Relaxed structures from a DFT study of HCOO adsorbed on Mo(110) precovered with 10.7 F per nm²

They can include metastable forms and reference structures, such as a clean host or a free molecule. Learned potentials proposed many of the starting structures, and made any amorphous part.

A slab (CF12HMo64O2), relaxed in rev-vdW-DF2 with the first 32 atoms held:
80
Lattice="10.9074 0 0 -3.6358 10.2836 0 0 0 22.5" pbc="T T F"
Mo 0 0 6
Mo 2.727 0 6
Mo 5.454 0 6
Mo 8.181 0 6
Mo -0.909 2.571 6
Mo 1.818 2.571 6
Mo 4.545 2.571 6
Mo 7.272 2.571 6
Mo -1.818 5.142 6
Mo 0.909 5.142 6
Mo 3.636 5.142 6
Mo 6.363 5.142 6
Mo -2.727 7.713 6
Mo 0 7.713 6
Mo 2.727 7.713 6
Mo 5.454 7.713 6
Mo 0.909 1.285 8.226
Mo 3.636 1.285 8.226
Mo 6.363 1.285 8.226
Mo 9.089 1.285 8.226
Mo 0 3.856 8.226
Mo 2.727 3.856 8.226
Mo 5.454 3.856 8.226
Mo 8.181 3.856 8.226
Mo -0.909 6.427 8.226
Mo 1.818 6.427 8.226
Mo 4.545 6.427 8.226
Mo 7.272 6.427 8.226
Mo -1.818 8.998 8.226
Mo 0.909 8.998 8.226
Mo 3.636 8.998 8.226
Mo 6.363 8.998 8.226
Mo 0.014 0.012 10.448
Mo 2.743 0.009 10.416
Mo 5.464 0.015 10.421
Mo 3.649 5.138 10.413
Mo 6.364 5.136 10.434
Mo -1.809 5.162 10.429
Mo 8.197 0.003 10.454
Mo -0.889 2.568 10.527
Mo 1.837 2.587 10.453
Mo 4.565 2.564 10.493
Mo 7.291 2.553 10.528
Mo 0.926 5.164 10.456
Mo -2.712 7.691 10.489
Mo -0.006 7.729 10.544
Mo 2.729 7.72 10.482
Mo 5.46 7.68 10.455
Mo 1.038 1.177 12.64
Mo 3.724 1.236 12.571
Mo -0.042 3.879 12.605
Mo 5.365 3.861 12.638
Mo 8.199 3.853 12.582
Mo 4.586 6.364 12.595
Mo 6.285 8.934 12.603
Mo 3.578 8.998 12.589
Mo 0.898 9.066 12.606
Mo 2.716 3.883 12.668
Mo 1.941 6.235 12.684
Mo 7.404 6.301 12.666
Mo -1.929 9.044 12.695
Mo 9.17 1.047 12.838
Mo 6.437 1.108 12.798
Mo -0.91 6.278 12.781
F 6.75 3.087 14.012
F 2.162 8.129 14.021
F 9.452 3.064 14.06
F 1.272 3.173 14.091
F 5.87 5.678 14.127
F 4.809 8.101 14.057
F -0.511 8.293 14.05
F 3.999 3.432 14.234
F 4.939 0.91 14.302
F 0.59 5.97 14.283
O 7.597 8.875 14.317
F 7.818 0.813 14.406
O -0.16 0.865 14.352
F 8.641 6.254 14.38
C -2.909 10.15 14.581
H -2.287 10.267 15.477

A slab (CF12HMo64O2), relaxed in rev-vdW-DF2 with the first 32 atoms held:
80
Lattice="10.9074 0 0 -3.6358 10.2836 0 0 0 22.5" pbc="T T F"
Mo 0 0 6
Mo 2.727 0 6
Mo 5.454 0 6
Mo 8.181 0 6
Mo -0.909 2.571 6
Mo 1.818 2.571 6
Mo 4.545 2.571 6
Mo 7.272 2.571 6
Mo -1.818 5.142 6
Mo 0.909 5.142 6
Mo 3.636 5.142 6
Mo 6.363 5.142 6
Mo -2.727 7.713 6
Mo 0 7.713 6
Mo 2.727 7.713 6
Mo 5.454 7.713 6
Mo 0.909 1.285 8.226
Mo 3.636 1.285 8.226
Mo 6.363 1.285 8.226
Mo 9.089 1.285 8.226
Mo 0 3.856 8.226
Mo 2.727 3.856 8.226
Mo 5.454 3.856 8.226
Mo 8.181 3.856 8.226
Mo -0.909 6.427 8.226
Mo 1.818 6.427 8.226
Mo 4.545 6.427 8.226
Mo 7.272 6.427 8.226
Mo -1.818 8.998 8.226
Mo 0.909 8.998 8.226
Mo 3.636 8.998 8.226
Mo 6.363 8.998 8.226
Mo 0.011 0.025 10.425
Mo 2.745 0.002 10.416
Mo 5.464 0.006 10.419
Mo 8.193 0.016 10.442
Mo 1.846 2.579 10.417
Mo 3.628 5.139 10.436
Mo 6.354 5.142 10.423
Mo -1.813 5.169 10.435
Mo 0.897 5.173 10.425
Mo 4.585 2.54 10.49
Mo 7.302 2.549 10.533
Mo -0.906 2.577 10.489
Mo -2.716 7.695 10.508
Mo 2.739 7.699 10.534
Mo 5.462 7.678 10.495
Mo 0.008 7.714 10.562
Mo 0.015 3.823 12.541
Mo 2.605 3.844 12.525
Mo 1.018 1.218 12.587
Mo 3.723 1.262 12.628
Mo 5.406 3.868 12.581
Mo 8.127 3.902 12.601
Mo 3.592 9.031 12.595
Mo 6.318 9.027 12.609
Mo 0.898 9.096 12.605
Mo 7.355 6.283 12.739
Mo -1.898 9.051 12.683
Mo 6.471 1.111 12.803
Mo 1.838 6.198 12.799
Mo -0.892 6.298 12.785
Mo 4.628 6.254 12.76
Mo 9.224 1.106 12.851
F 3.886 3.147 14.034
F 9.484 3.152 14.039
F 2.185 8.265 14.034
F 6.698 3.124 14.054
F 4.878 8.296 14.056
F -0.492 8.403 14.086
F 4.982 0.817 14.299
F 3.294 5.985 14.329
F 6.046 6.088 14.333
O 7.629 8.975 14.322
F 7.869 0.898 14.403
O -0.076 0.986 14.376
F 0.485 6.048 14.37
F -2.221 6.321 14.372
C -2.838 10.245 14.556
H 1.466 0.065 15.419

A slab (CF12HMo64O2), relaxed in rev-vdW-DF2 with the first 32 atoms held:
80
Lattice="10.9074 0 0 -3.6358 10.2836 0 0 0 22.5" pbc="T T F"
Mo 0 0 6
Mo 2.727 0 6
Mo 5.454 0 6
Mo 8.181 0 6
Mo -0.909 2.571 6
Mo 1.818 2.571 6
Mo 4.545 2.571 6
Mo 7.272 2.571 6
Mo -1.818 5.142 6
Mo 0.909 5.142 6
Mo 3.636 5.142 6
Mo 6.363 5.142 6
Mo -2.727 7.713 6
Mo 0 7.713 6
Mo 2.727 7.713 6
Mo 5.454 7.713 6
Mo 0.909 1.285 8.226
Mo 3.636 1.285 8.226
Mo 6.363 1.285 8.226
Mo 9.089 1.285 8.226
Mo 0 3.856 8.226
Mo 2.727 3.856 8.226
Mo 5.454 3.856 8.226
Mo 8.181 3.856 8.226
Mo -0.909 6.427 8.226
Mo 1.818 6.427 8.226
Mo 4.545 6.427 8.226
Mo 7.272 6.427 8.226
Mo -1.818 8.998 8.226
Mo 0.909 8.998 8.226
Mo 3.636 8.998 8.226
Mo 6.363 8.998 8.226
Mo 1.825 2.562 10.436
Mo 7.288 2.556 10.402
Mo 0.911 5.134 10.415
Mo 6.355 5.122 10.433
Mo 5.436 7.694 10.431
Mo -0.93 10.276 10.431
Mo 4.541 10.277 10.406
Mo -0.877 2.556 10.513
Mo 4.554 2.569 10.472
Mo -1.795 5.124 10.476
Mo 3.647 5.127 10.533
Mo -0.006 7.697 10.473
Mo 2.751 7.699 10.498
Mo 8.181 7.708 10.515
Mo -3.625 10.27 10.548
Mo 1.821 10.27 10.47
Mo 6.537 1.222 12.631
Mo 3.65 1.276 12.636
Mo 2.687 3.899 12.593
Mo 8.146 3.901 12.62
Mo 1.761 6.401 12.636
Mo 7.242 6.442 12.591
Mo 3.689 8.91 12.637
Mo 6.27 9.028 12.601
Mo 0.882 9.11 12.576
Mo 8.991 1.29 12.664
Mo 0.097 3.808 12.667
Mo 5.66 3.842 12.677
Mo -0.703 6.313 12.693
Mo 1.157 1.251 12.772
Mo 4.748 6.407 12.785
Mo -1.685 9.025 12.753
F 3.975 2.957 13.998
F 7.478 8.027 14.008
F 2.001 8.087 14.043
F 9.3 2.935 14.075
F 2.891 5.453 14.107
F 8.43 5.5 14.07
F 9.809 0.174 14.193
F -0.868 7.707 14.249
F 0.903 2.694 14.304
F 5.461 5.122 14.342
F 4.507 7.843 14.312
F -2.131 10.255 14.38
O 4.179 0.27 14.501
O 6.224 1.162 14.749
C 5.191 0.618 15.218
H 5.139 0.405 16.298

A slab (CF12HMo64O2), relaxed in rev-vdW-DF2 with the first 32 atoms held:
80
Lattice="10.9074 0 0 -3.6358 10.2836 0 0 0 22.5" pbc="T T F"
Mo 0 0 6
Mo 2.727 0 6
Mo 5.454 0 6
Mo 8.181 0 6
Mo -0.909 2.571 6
Mo 1.818 2.571 6
Mo 4.545 2.571 6
Mo 7.272 2.571 6
Mo -1.818 5.142 6
Mo 0.909 5.142 6
Mo 3.636 5.142 6
Mo 6.363 5.142 6
Mo -2.727 7.713 6
Mo 0 7.713 6
Mo 2.727 7.713 6
Mo 5.454 7.713 6
Mo 0.909 1.285 8.226
Mo 3.636 1.285 8.226
Mo 6.363 1.285 8.226
Mo 9.089 1.285 8.226
Mo 0 3.856 8.226
Mo 2.727 3.856 8.226
Mo 5.454 3.856 8.226
Mo 8.181 3.856 8.226
Mo -0.909 6.427 8.226
Mo 1.818 6.427 8.226
Mo 4.545 6.427 8.226
Mo 7.272 6.427 8.226
Mo -1.818 8.998 8.226
Mo 0.909 8.998 8.226
Mo 3.636 8.998 8.226
Mo 6.363 8.998 8.226
Mo 8.175 0.012 10.403
Mo 1.789 2.556 10.403
Mo 0.915 5.115 10.418
Mo 6.339 5.13 10.437
Mo 0.004 7.682 10.447
Mo 5.45 7.724 10.39
Mo -0.906 10.274 10.437
Mo 4.563 2.547 10.451
Mo -0.902 2.567 10.501
Mo 7.253 2.584 10.464
Mo 3.633 5.144 10.498
Mo 9.085 5.133 10.476
Mo -2.717 7.718 10.514
Mo 1.87 10.248 10.517
Mo -3.605 10.28 10.531
Mo 2.748 7.7 10.553
Mo 3.598 1.282 12.497
Mo 2.739 3.821 12.544
Mo 9.02 1.351 12.605
Mo 8.194 3.989 12.607
Mo -0.716 6.344 12.62
Mo 7.171 6.449 12.643
Mo 0.845 9.008 12.643
Mo 6.298 9.085 12.594
Mo 0.003 3.824 12.679
Mo 5.418 3.841 12.724
Mo 1.726 6.346 12.746
Mo 4.731 6.451 12.711
Mo 1.165 1.283 12.8
Mo 6.519 1.291 12.752
Mo -1.606 8.946 12.798
Mo 3.854 9.037 12.751
F 4.604 0.35 14.066
F 10.144 0.356 14.06
F 9.296 2.937 14.062
F 7.376 8.068 14.054
F 7.864 5.307 14.236
F 1.731 7.902 14.168
F 6.125 2.622 14.308
F 0.874 2.746 14.294
O 2.592 5.069 14.258
F -1.103 7.474 14.302
F 4.26 7.684 14.309
F 7.116 0.005 14.35
O 4.921 5.08 14.368
F -1.882 10.275 14.381
C 3.75 4.412 14.536
H 3.707 3.749 15.41

A slab (F12Mo64), relaxed in rev-vdW-DF2 with the first 32 atoms held:
76
Lattice="10.9074 0 0 -3.6358 10.2836 0 0 0 22.5" pbc="T T F"
Mo 0 0 6
Mo 2.727 0 6
Mo 5.454 0 6
Mo 8.181 0 6
Mo -0.909 2.571 6
Mo 1.818 2.571 6
Mo 4.545 2.571 6
Mo 7.272 2.571 6
Mo -1.818 5.142 6
Mo 0.909 5.142 6
Mo 3.636 5.142 6
Mo 6.363 5.142 6
Mo -2.727 7.713 6
Mo 0 7.713 6
Mo 2.727 7.713 6
Mo 5.454 7.713 6
Mo 0.909 1.285 8.226
Mo 3.636 1.285 8.226
Mo 6.363 1.285 8.226
Mo 9.089 1.285 8.226
Mo 0 3.856 8.226
Mo 2.727 3.856 8.226
Mo 5.454 3.856 8.226
Mo 8.181 3.856 8.226
Mo -0.909 6.427 8.226
Mo 1.818 6.427 8.226
Mo 4.545 6.427 8.226
Mo 7.272 6.427 8.226
Mo -1.818 8.998 8.226
Mo 0.909 8.998 8.226
Mo 3.636 8.998 8.226
Mo 6.363 8.998 8.226
Mo 0.006 0.015 10.408
Mo 5.46 0.007 10.436
Mo 1.837 2.559 10.436
Mo 3.627 5.139 10.436
Mo 0.899 5.159 10.436
Mo 6.359 5.163 10.434
Mo -0.898 10.266 10.437
Mo 8.204 0.02 10.457
Mo 4.578 2.539 10.5
Mo -0.907 2.587 10.462
Mo 7.292 2.563 10.528
Mo -1.817 5.164 10.458
Mo -2.699 7.692 10.485
Mo 0.038 7.697 10.537
Mo 2.751 7.696 10.534
Mo 5.471 7.692 10.489
Mo 2.589 3.838 12.538
Mo 0.977 1.194 12.554
Mo 0.025 3.758 12.567
Mo 5.425 3.888 12.576
Mo 8.13 3.889 12.587
Mo 3.579 9.045 12.608
Mo 6.412 8.993 12.601
Mo -1.902 9.072 12.581
Mo 0.913 9.069 12.602
Mo 3.701 1.242 12.667
Mo 9.223 1.165 12.706
Mo 7.339 6.378 12.749
Mo 6.444 1.115 12.795
Mo 1.839 6.215 12.789
Mo -0.882 6.302 12.776
Mo 4.646 6.263 12.76
F 3.896 3.128 14.018
F -0.59 8.343 14.025
F 6.686 3.099 14.051
F 9.461 3.124 14.053
F 2.176 8.242 14.059
F 4.965 8.44 14.071
F 4.995 0.815 14.314
F 7.949 0.872 14.323
F 3.306 5.97 14.314
F 0.491 6.041 14.362
F 6.044 6.165 14.351
F 8.681 6.213 14.363
